Relaxed structures from a DFT study of interstitial Ni at the extrinsic stacking fault on (111) in Si (Fd-3m)

They can include metastable forms, forms that only their symmetry keeps from distorting, and reference structures, such as a clean host or a free molecule. Many lattices were held, and may come from another functional. Learned potentials proposed many of the starting structures, and made any amorphous part.

A periodic cell with the fault and a point defect at one site (1 Ni and 240 Si atoms), relaxed in r2SCAN:
241
Lattice="11.54 -6.6626 0 0 13.3252 0 0 0 31.4439" pbc="T T T"
Si 9.625 -3.336 2.338
Si 3.883 -0.021 2.281
Si 7.709 -0.005 2.335
Si 1.92 3.341 2.33
Si 5.785 3.316 2.346
Si 9.624 3.331 2.337
Si 0 6.668 2.334
Si 3.85 6.657 2.337
Si 7.688 6.659 2.334
Si 11.53 6.661 2.33
Si 1.944 9.988 2.346
Si 5.782 9.983 2.335
Si 5.79 -1.122 3.109
Si 9.627 -1.115 3.122
Si 0.008 2.216 3.124
Si 3.845 2.242 3.107
Si 7.709 2.212 3.128
Si 5.771 5.542 3.121
Si 1.92 5.558 3.116
Si 9.61 5.552 3.116
Si 0.009 8.888 3.121
Si 3.862 8.875 3.128
Si 7.702 8.877 3.122
Si 1.904 12.206 3.107
Ni 3.151 0.401 4.409
Si 7.688 -4.436 5.478
Si 11.53 -4.436 5.481
Si 5.751 -1.1 5.472
Si 9.609 -1.109 5.478
Si 7.709 2.22 5.482
Si 3.882 2.267 5.516
Si 1.903 5.562 5.471
Si 5.769 5.551 5.477
Si 9.597 5.565 5.471
Si 0 8.885 5.477
Si 3.855 8.87 5.482
Si 1.901 12.161 5.516
Si 9.609 -5.543 6.265
Si 7.682 -2.214 6.261
Si 11.529 -2.219 6.265
Si 1.904 1.122 6.276
Si 5.79 1.12 6.279
Si 9.625 1.108 6.268
Si 7.689 4.44 6.266
Si 11.501 4.44 6.267
Si 3.829 4.476 6.267
Si 1.922 7.778 6.266
Si 5.776 7.768 6.268
Si 3.849 11.082 6.279
Si 9.623 -5.553 8.62
Si 7.695 -2.222 8.618
Si 1.944 1.098 8.621
Si 5.784 1.107 8.631
Si 9.625 1.106 8.623
Si 0.004 4.437 8.62
Si 3.846 4.442 8.623
Si 7.698 4.439 8.621
Si 1.928 7.77 8.622
Si 5.778 7.768 8.623
Si -0.001 11.104 8.623
Si 3.857 11.094 8.631
Si 9.619 -3.333 9.404
Si 0.01 0.001 9.403
Si 3.862 -0.009 9.408
Si 7.704 -0.005 9.412
Si 1.928 3.323 9.403
Si 5.773 3.331 9.404
Si 9.619 3.327 9.408
Si 0.007 6.658 9.407
Si 3.852 6.663 9.408
Si 7.701 6.659 9.407
Si 1.925 9.991 9.405
Si 5.779 9.987 9.412
Si 5.775 -3.335 11.763
Si 9.619 -3.333 11.758
Si 0.003 -0.001 11.757
Si 3.852 -0.003 11.761
Si 7.699 -0.003 11.763
Si 1.925 3.329 11.757
Si 5.772 3.331 11.758
Si 9.619 3.329 11.761
Si 0.004 6.66 11.76
Si 3.85 6.662 11.761
Si 7.698 6.66 11.76
Si 1.925 9.993 11.758
Si 7.698 -4.445 12.55
Si 1.926 -1.112 12.546
Si 5.775 -1.113 12.549
Si 9.622 -1.113 12.55
Si 0.002 2.22 12.546
Si 3.849 2.219 12.546
Si 7.695 2.219 12.547
Si 1.927 5.55 12.547
Si 5.773 5.551 12.547
Si 9.621 5.55 12.547
Si 0.003 8.881 12.547
Si 3.849 8.883 12.547
Si 7.697 -4.443 14.922
Si 1.926 -1.111 14.92
Si 5.773 -1.112 14.922
Si 9.62 -1.112 14.922
Si 0.002 2.22 14.92
Si 3.849 2.22 14.92
Si 7.695 2.22 14.921
Si 1.926 5.551 14.92
Si 5.773 5.551 14.921
Si 9.62 5.551 14.921
Si 0.002 8.882 14.921
Si 3.849 8.883 14.921
Si 5.772 -3.333 15.708
Si 9.619 -3.333 15.709
Si 0.002 -0.001 15.707
Si 3.849 -0.001 15.707
Si 7.696 -0.001 15.708
Si 1.925 3.33 15.707
Si 5.772 3.33 15.708
Si 9.619 3.33 15.708
Si 0.003 6.661 15.708
Si 3.849 6.662 15.707
Si 7.696 6.661 15.708
Si 1.925 9.993 15.707
Si 5.772 -3.332 18.059
Si 9.619 -3.332 18.059
Si 0.002 0 18.058
Si 3.849 0 18.058
Si 7.696 0 18.059
Si 1.925 3.331 18.058
Si 5.772 3.331 18.058
Si 9.619 3.331 18.059
Si 0.002 6.662 18.059
Si 3.849 6.662 18.058
Si 7.695 6.662 18.059
Si 1.925 9.994 18.058
Si 9.618 -5.553 18.846
Si 3.848 -2.221 18.845
Si 7.695 -2.221 18.845
Si 1.925 1.11 18.846
Si 5.771 1.11 18.845
Si 9.619 1.11 18.846
Si 0.002 4.441 18.846
Si 3.848 4.441 18.845
Si 7.695 4.441 18.846
Si 1.925 7.773 18.846
Si 5.772 7.772 18.846
Si 0.002 11.104 18.845
Si 9.618 -5.552 21.219
Si 3.847 -2.22 21.219
Si 7.694 -2.22 21.219
Si 1.924 1.111 21.219
Si 5.771 1.111 21.219
Si 9.618 1.111 21.219
Si 0.001 4.442 21.219
Si 3.847 4.442 21.219
Si 7.694 4.442 21.219
Si 1.924 7.773 21.219
Si 5.771 7.773 21.219
Si 0.001 11.105 21.219
Si 5.771 -3.331 22.006
Si 9.617 -3.331 22.006
Si 0.001 0 22.007
Si 3.848 0 22.007
Si 7.694 0.001 22.006
Si 1.924 3.332 22.007
Si 5.771 3.332 22.007
Si 9.618 3.332 22.007
Si 0.001 6.663 22.007
Si 3.848 6.663 22.007
Si 7.695 6.663 22.007
Si 1.924 9.995 22.007
Si 5.769 -3.33 24.359
Si 9.616 -3.33 24.359
Si 0 0.001 24.36
Si 3.847 0.001 24.361
Si 7.693 0.001 24.359
Si 1.923 3.332 24.36
Si 5.77 3.332 24.36
Si 9.617 3.332 24.36
Si 0 6.663 24.361
Si 3.847 6.663 24.36
Si 7.693 6.663 24.361
Si 1.923 9.995 24.36
Si 7.692 -4.441 25.143
Si 1.923 -1.11 25.144
Si 5.77 -1.11 25.144
Si 9.616 -1.109 25.143
Si -0.001 2.222 25.142
Si 3.847 2.222 25.144
Si 7.693 2.222 25.143
Si 1.924 5.553 25.145
Si 5.77 5.553 25.144
Si 9.617 5.553 25.145
Si 0 8.884 25.144
Si 3.846 8.884 25.143
Si 7.691 -4.44 27.497
Si 11.536 -4.439 27.496
Si 1.922 -1.11 27.499
Si 5.77 -1.11 27.499
Si 9.615 -1.108 27.497
Si 3.846 2.222 27.499
Si 7.693 2.223 27.497
Si 1.923 5.553 27.501
Si 5.769 5.553 27.499
Si 9.616 5.553 27.501
Si -0.001 8.885 27.499
Si 3.845 8.883 27.497
Si 9.614 -5.55 28.281
Si 3.847 -2.221 28.281
Si 7.693 -2.22 28.284
Si 11.537 -2.218 28.281
Si 1.919 1.113 28.279
Si 5.771 1.112 28.281
Si 9.615 1.112 28.283
Si 3.847 4.443 28.286
Si 7.693 4.443 28.285
Si 1.923 7.774 28.285
Si 5.768 7.774 28.283
Si 0 11.105 28.286
Si 9.61 -5.549 30.635
Si 7.693 -2.22 30.64
Si 11.534 -2.216 30.635
Si 1.904 1.122 30.633
Si 5.769 1.115 30.636
Si 9.613 1.113 30.638
Si 3.847 4.442 30.642
Si 7.691 4.443 30.64
Si 1.921 7.775 30.641
Si 5.766 7.775 30.638
Si 0 11.104 30.642
Si 3.843 11.103 30.637
Si 5.769 -3.329 31.424
Si 9.616 -3.33 31.426
Si 3.83 0.01 31.391
Si 7.691 0 31.423
Si 11.536 0.003 31.423
Si 1.917 3.341 31.421
Si 5.771 3.331 31.432
Si 9.615 3.333 31.425
Si 3.845 6.664 31.425
Si 7.689 6.665 31.423
Si 11.529 6.664 31.421
Si 1.924 9.994 31.432

A periodic cell with the fault and a point defect at one site (1 Ni and 240 Si atoms), relaxed in r2SCAN:
241
Lattice="11.54 -6.6626 0 0 13.3252 0 0 0 31.4439" pbc="T T T"
Si 9.613 -3.333 2.338
Si 3.842 -0.001 2.337
Si 7.689 -0.001 2.337
Si 11.536 -0.002 2.337
Si 1.919 3.329 2.337
Si 5.766 3.33 2.337
Si 9.612 3.33 2.337
Si 3.843 6.661 2.337
Si 7.689 6.661 2.337
Si 11.535 6.661 2.338
Si 1.919 9.993 2.338
Si 5.766 9.993 2.337
Si 11.536 -4.444 3.122
Si 5.765 -1.112 3.121
Si 9.612 -1.112 3.122
Si 3.843 2.219 3.122
Si 7.689 2.219 3.122
Si 11.536 2.219 3.121
Si 1.919 5.55 3.121
Si 5.766 5.551 3.122
Si 9.612 5.55 3.123
Si 3.843 8.881 3.121
Si 7.689 8.882 3.121
Si 1.919 12.214 3.122
Si 11.534 -4.445 5.477
Si 5.763 -1.113 5.476
Si 9.61 -1.113 5.476
Si 3.841 2.218 5.477
Si 7.687 2.218 5.477
Si 11.534 2.218 5.476
Si 1.918 5.548 5.476
Si 5.764 5.549 5.477
Si 9.609 5.549 5.478
Si 3.841 8.88 5.476
Si 7.687 8.881 5.476
Si 1.917 12.212 5.477
Si 7.686 -2.223 6.26
Si 11.533 -2.224 6.26
Si 1.918 1.108 6.262
Si 5.764 1.108 6.263
Si 9.611 1.108 6.261
Si 3.841 4.439 6.263
Si 7.686 4.438 6.264
Si 11.534 4.438 6.261
Si 1.918 7.769 6.26
Si 5.765 7.77 6.261
Si 9.61 7.77 6.261
Si 3.84 11.101 6.26
Si 7.685 -2.223 8.615
Si 11.531 -2.224 8.614
Si 1.917 1.107 8.618
Si 5.763 1.106 8.618
Si 9.611 1.108 8.616
Si 3.839 4.437 8.618
Si 7.683 4.436 8.621
Si 11.533 4.437 8.615
Si 1.917 7.767 8.614
Si 5.765 7.769 8.616
Si 9.609 7.769 8.615
Si 3.839 11.098 8.614
Si 9.607 -3.334 9.397
Si 3.84 -0.007 9.399
Si 7.688 -0.002 9.4
Si 11.533 -0.004 9.4
Si 1.914 3.329 9.399
Si 5.759 3.325 9.409
Si 9.609 3.329 9.402
Si 3.842 6.659 9.4
Si 7.687 6.658 9.402
Si 11.533 6.658 9.396
Si 1.916 9.987 9.397
Si 5.763 9.991 9.4
Si 9.603 -3.336 11.749
Si 11.529 6.656 11.747
Si 1.913 9.983 11.749
Si 3.837 -0.012 11.752
Si 7.689 -0.002 11.753
Si 11.533 -0.005 11.753
Si 1.909 3.328 11.752
Si 5.752 3.321 11.765
Si 9.606 3.328 11.755
Si 3.843 6.659 11.753
Si 7.686 6.655 11.755
Si 5.762 9.99 11.753
Si 11.525 -4.448 12.529
Si 5.768 -1.113 12.54
Si 9.611 -1.116 12.542
Si 3.819 2.205 12.543
Si 7.684 2.217 12.545
Si 11.529 2.215 12.541
Si 5.763 5.546 12.545
Si 9.611 5.548 12.546
Si 1.92 5.551 12.54
Si 3.839 8.88 12.542
Si 7.683 8.877 12.541
Si 1.91 12.204 12.529
Si 11.521 -4.433 14.901
Si 5.807 -1.113 14.914
Si 9.621 -1.114 14.916
Si 3.873 2.235 14.905
Si 7.704 2.229 14.918
Si 11.534 2.214 14.915
Si 1.941 5.585 14.914
Si 5.783 5.556 14.918
Si 9.629 5.558 14.921
Si 3.847 8.887 14.916
Si 7.685 8.881 14.915
Si 1.921 12.192 14.901
Si 5.769 -3.331 15.708
Si 9.601 -3.333 15.702
Si 3.868 -0.055 15.669
Si 0.019 0.01 15.712
Si 7.711 0.012 15.713
Si 5.784 3.339 15.704
Si 9.623 3.336 15.707
Si 1.888 3.376 15.67
Si 0.001 6.66 15.708
Si 3.867 6.671 15.713
Si 7.701 6.665 15.707
Si 1.915 9.98 15.702
Ni 2.643 1.524 16.78
Si 9.603 -3.342 18.053
Si 3.868 -0.01 18.074
Si 7.701 -0.001 18.065
Si 5.761 3.325 18.057
Si 9.608 3.323 18.058
Si 1.927 3.353 18.074
Si 11.518 6.649 18.071
Si 0 6.652 18.059
Si 3.85 6.668 18.065
Si 7.683 6.657 18.058
Si 1.909 9.985 18.053
Si 5.762 9.997 18.059
Si 7.687 -2.222 18.846
Si 11.526 -2.236 18.838
Si 9.622 1.105 18.849
Si 7.684 4.435 18.845
Si 11.527 4.428 18.848
Si 1.92 7.767 18.846
Si 5.769 7.778 18.849
Si 9.599 7.767 18.848
Si 3.827 11.098 18.837
Si 1.884 1.087 18.9
Si 5.781 1.107 18.856
Si 3.85 4.451 18.856
Si 9.62 -5.55 21.221
Si 7.696 -2.219 21.221
Si 5.782 1.114 21.228
Si 9.623 1.112 21.222
Si -0.001 4.441 21.214
Si 3.857 4.449 21.228
Si 7.697 4.443 21.22
Si 1.927 7.773 21.221
Si 5.776 7.776 21.222
Si 0.004 11.105 21.22
Si 3.846 11.103 21.214
Si 1.945 1.122 21.255
Si 5.771 -3.328 22.008
Si 9.619 -3.33 22.01
Si 0.007 0.003 22.005
Si 3.864 -0.004 22.015
Si 7.702 0.001 22.013
Si 1.929 3.347 22.015
Si 5.776 3.334 22.015
Si 9.62 3.334 22.01
Si 0.004 6.661 22.008
Si 3.853 6.668 22.013
Si 7.698 6.663 22.01
Si 1.926 9.994 22.01
Si 5.771 -3.33 24.362
Si 9.618 -3.331 24.363
Si 0.003 0.001 24.36
Si 3.853 -0.001 24.367
Si 7.698 0 24.365
Si 1.926 3.336 24.367
Si 5.773 3.332 24.367
Si 9.618 3.332 24.363
Si 0.003 6.662 24.362
Si 3.849 6.666 24.366
Si 7.695 6.663 24.363
Si 1.925 9.994 24.363
Si 7.694 -4.442 25.146
Si 1.926 -1.11 25.146
Si 9.62 -1.111 25.148
Si 0.002 2.222 25.146
Si 3.849 2.221 25.147
Si 7.696 2.221 25.149
Si 5.772 5.554 25.149
Si 9.62 5.553 25.146
Si 0.001 8.883 25.146
Si 3.849 8.886 25.148
Si 5.775 -1.111 25.151
Si 1.926 5.556 25.151
Si 7.693 -4.442 27.501
Si 1.923 -1.11 27.501
Si 5.771 -1.111 27.505
Si 9.617 -1.111 27.503
Si 0 2.221 27.501
Si 3.846 2.221 27.502
Si 7.694 2.221 27.503
Si 1.924 5.554 27.505
Si 5.77 5.553 27.503
Si 9.617 5.553 27.501
Si 0 8.883 27.501
Si 3.847 8.885 27.503
Si 9.616 -5.552 28.286
Si 3.847 -2.22 28.287
Si 7.694 -2.222 28.288
Si 1.923 1.11 28.286
Si 5.77 1.111 28.287
Si 9.617 1.11 28.287
Si 0 4.441 28.287
Si 3.847 4.442 28.287
Si 7.694 4.442 28.286
Si 1.923 7.774 28.288
Si 5.77 7.774 28.287
Si 0 11.104 28.286
Si 7.692 -2.222 30.642
Si 11.538 -2.222 30.642
Si 1.921 1.11 30.642
Si 5.768 1.11 30.642
Si 9.615 1.11 30.642
Si 3.845 4.441 30.642
Si 7.691 4.441 30.641
Si 11.538 4.441 30.641
Si 1.921 7.773 30.642
Si 5.768 7.773 30.642
Si 9.614 7.773 30.641
Si 3.844 11.104 30.642
Si 9.615 -3.332 31.427
Si 3.844 0 31.426
Si 7.691 -0.001 31.426
Si 11.538 -0.001 31.427
Si 1.921 3.33 31.426
Si 5.768 3.331 31.426
Si 9.615 3.331 31.426
Si 3.844 6.662 31.426
Si 7.691 6.662 31.426
Si 11.537 6.662 31.427
Si 1.921 9.994 31.427
Si 5.768 9.994 31.427

A periodic cell with the fault and a point defect at one site (1 Ni and 240 Si atoms), relaxed in r2SCAN:
241
Lattice="11.54 -6.6626 0 0 13.3252 0 0 0 31.4439" pbc="T T T"
Si 5.77 -3.331 2.338
Si 9.617 -3.331 2.338
Si 0 0 2.338
Si 3.846 0.001 2.338
Si 7.693 0 2.338
Si 1.924 3.331 2.338
Si 5.769 3.331 2.339
Si 9.616 3.331 2.338
Si 0 6.663 2.338
Si 3.846 6.663 2.338
Si 7.693 6.663 2.338
Si 1.923 9.994 2.338
Si 7.693 -4.441 3.122
Si 1.923 -1.11 3.122
Si 5.77 -1.11 3.122
Si 9.617 -1.11 3.122
Si 0 2.221 3.122
Si 3.847 2.221 3.123
Si 7.693 2.221 3.122
Si 1.923 5.552 3.122
Si 5.77 5.552 3.122
Si 9.616 5.552 3.122
Si 0 8.884 3.122
Si 3.847 8.884 3.122
Si 7.693 -4.442 5.476
Si 1.923 -1.11 5.477
Si 5.769 -1.11 5.477
Si 9.616 -1.11 5.477
Si 0 2.221 5.477
Si 3.846 2.221 5.478
Si 7.693 2.221 5.477
Si 1.923 5.552 5.477
Si 5.77 5.552 5.477
Si 9.616 5.552 5.477
Si 0 8.884 5.476
Si 3.846 8.884 5.477
Si 9.617 -5.552 6.26
Si 3.847 -2.221 6.262
Si 7.693 -2.221 6.26
Si 1.923 1.111 6.262
Si 5.77 1.111 6.262
Si 9.616 1.111 6.26
Si 0 4.442 6.262
Si 3.847 4.442 6.262
Si 7.693 4.442 6.262
Si 1.923 7.773 6.26
Si 5.77 7.773 6.26
Si 0 11.105 6.26
Si 9.616 -5.552 8.614
Si 3.846 -2.221 8.617
Si 7.692 -2.221 8.614
Si 1.923 1.111 8.616
Si 5.77 1.111 8.616
Si 9.616 1.111 8.614
Si -0.001 4.442 8.617
Si 3.846 4.442 8.616
Si 7.693 4.442 8.617
Si 1.922 7.773 8.614
Si 5.77 7.773 8.614
Si 0 11.104 8.614
Si 5.77 -3.332 9.399
Si 9.615 -3.331 9.398
Si -0.001 0 9.397
Si 3.846 0.001 9.4
Si 7.694 0 9.397
Si 1.923 3.331 9.4
Si 5.769 3.331 9.4
Si 9.618 3.332 9.398
Si -0.001 6.664 9.398
Si 3.846 6.664 9.397
Si 7.694 6.664 9.398
Si 1.923 9.993 9.398
Si 7.695 -0.001 11.75
Si 3.846 6.665 11.75
Si 11.537 6.662 11.749
Si 9.614 -3.331 11.751
Si 3.846 0.001 11.753
Si 11.538 0.002 11.751
Si 1.924 3.331 11.753
Si 5.768 3.331 11.753
Si 9.618 3.331 11.751
Si 7.694 6.665 11.751
Si 1.922 9.992 11.751
Si 5.77 9.992 11.751
Si 7.693 -4.442 12.545
Si 11.537 -4.442 12.534
Si 5.771 -1.112 12.534
Si 9.618 -1.111 12.54
Si 3.846 2.221 12.549
Si 7.696 2.221 12.534
Si 1.922 5.555 12.534
Si 5.771 5.555 12.534
Si 9.615 5.551 12.54
Si 0 8.883 12.544
Si 3.846 8.885 12.54
Si 1.921 12.213 12.534
Si 7.693 -4.441 14.92
Si 11.534 -4.439 14.905
Si 5.771 -1.116 14.905
Si 9.618 -1.111 14.914
Si 3.846 2.221 14.926
Si 7.699 2.223 14.905
Si 1.919 5.556 14.905
Si 5.775 5.556 14.904
Si 9.615 5.551 14.914
Si 0 8.883 14.92
Si 3.847 8.885 14.914
Si 1.922 12.209 14.904
Si 5.769 -3.332 15.707
Si 9.616 -3.33 15.707
Si 0.002 0.001 15.687
Si 3.846 -0.012 15.689
Si 7.691 0.001 15.687
Si 11.539 -0.001 15.707
Si 1.913 3.337 15.689
Si 5.78 3.337 15.689
Si 9.617 3.332 15.707
Si 3.847 6.66 15.687
Si 7.694 6.662 15.707
Si 1.924 9.993 15.707
Si 3.847 -0.039 18.035
Si 7.708 -0.007 18.034
Si 1.89 3.351 18.035
Si 5.803 3.35 18.035
Si 3.848 6.679 18.034
Si 11.528 6.655 18.034
Si 5.768 -3.327 18.061
Si 9.62 -3.331 18.061
Si 9.613 3.332 18.06
Si 0.002 6.659 18.06
Si 7.692 6.66 18.06
Si 1.925 9.997 18.061
Ni 3.847 2.222 18.583
Si 9.616 -5.553 18.843
Si 7.694 -2.22 18.843
Si 9.618 1.11 18.843
Si 11.539 4.442 18.843
Si 1.924 7.773 18.843
Si 5.77 7.775 18.843
Si 11.536 -2.219 18.867
Si 1.876 1.083 18.876
Si 5.818 1.082 18.876
Si 7.696 4.444 18.867
Si 3.847 4.498 18.875
Si 3.846 11.1 18.867
Si 9.618 -5.554 21.219
Si 3.847 -2.219 21.236
Si 7.695 -2.219 21.219
Si 1.911 1.103 21.24
Si 5.783 1.103 21.24
Si 9.616 1.109 21.219
Si 0.002 4.441 21.236
Si 7.692 4.441 21.236
Si 11.539 4.443 21.219
Si 3.847 4.457 21.24
Si 1.926 7.774 21.219
Si 5.768 7.774 21.219
Si 5.774 -3.331 22.011
Si 9.615 -3.334 22.01
Si 3.847 0.003 22.014
Si 7.704 -0.006 22.025
Si 1.927 3.33 22.014
Si 5.768 3.33 22.014
Si 9.619 3.329 22.011
Si 0.002 6.666 22.01
Si 3.847 6.675 22.025
Si 7.693 6.666 22.011
Si 11.53 6.657 22.025
Si 1.921 9.994 22.011
Si 5.771 -3.331 24.365
Si 9.616 -3.332 24.365
Si 3.847 0.001 24.366
Si 7.699 -0.003 24.375
Si 1.924 3.331 24.366
Si 5.77 3.331 24.366
Si 9.617 3.33 24.365
Si 0.001 6.664 24.365
Si 3.847 6.669 24.375
Si 7.693 6.664 24.365
Si 11.535 6.66 24.375
Si 1.922 9.994 24.365
Si 1.923 -1.111 25.15
Si 5.771 -1.111 25.15
Si 0 2.221 25.15
Si 7.694 2.221 25.15
Si 1.924 5.553 25.15
Si 5.77 5.553 25.15
Si 7.694 -4.442 25.151
Si 9.621 -1.113 25.153
Si 3.847 2.221 25.151
Si 9.613 5.55 25.153
Si 0 8.884 25.15
Si 3.847 8.889 25.153
Si 7.693 -4.442 27.505
Si 1.923 -1.111 27.504
Si 5.77 -1.111 27.504
Si 9.619 -1.112 27.507
Si 0 2.221 27.504
Si 3.847 2.221 27.505
Si 7.694 2.221 27.504
Si 1.923 5.553 27.504
Si 5.77 5.553 27.504
Si 9.614 5.551 27.507
Si 0 8.884 27.505
Si 3.847 8.887 27.507
Si 9.617 -5.552 28.289
Si 3.847 -2.219 28.291
Si 7.694 -2.221 28.289
Si 1.923 1.111 28.288
Si 5.77 1.111 28.288
Si 9.617 1.11 28.289
Si 0.002 4.441 28.291
Si 3.847 4.442 28.288
Si 7.692 4.441 28.291
Si 1.924 7.774 28.289
Si 5.77 7.774 28.289
Si 0 11.105 28.289
Si 9.617 -5.552 30.643
Si 3.847 -2.22 30.645
Si 7.693 -2.221 30.643
Si 1.923 1.111 30.643
Si 5.77 1.111 30.643
Si 9.617 1.11 30.643
Si 0.001 4.442 30.645
Si 3.847 4.442 30.643
Si 7.693 4.442 30.645
Si 1.923 7.773 30.643
Si 5.77 7.774 30.643
Si 0 11.105 30.643
Si 5.77 -3.331 31.428
Si 9.617 -3.331 31.427
Si 0 0 31.428
Si 3.847 0.001 31.428
Si 7.693 0 31.428
Si 1.924 3.331 31.428
Si 5.769 3.331 31.428
Si 9.617 3.332 31.427
Si 0 6.663 31.428
Si 3.847 6.663 31.428
Si 7.693 6.663 31.428
Si 1.923 9.994 31.428
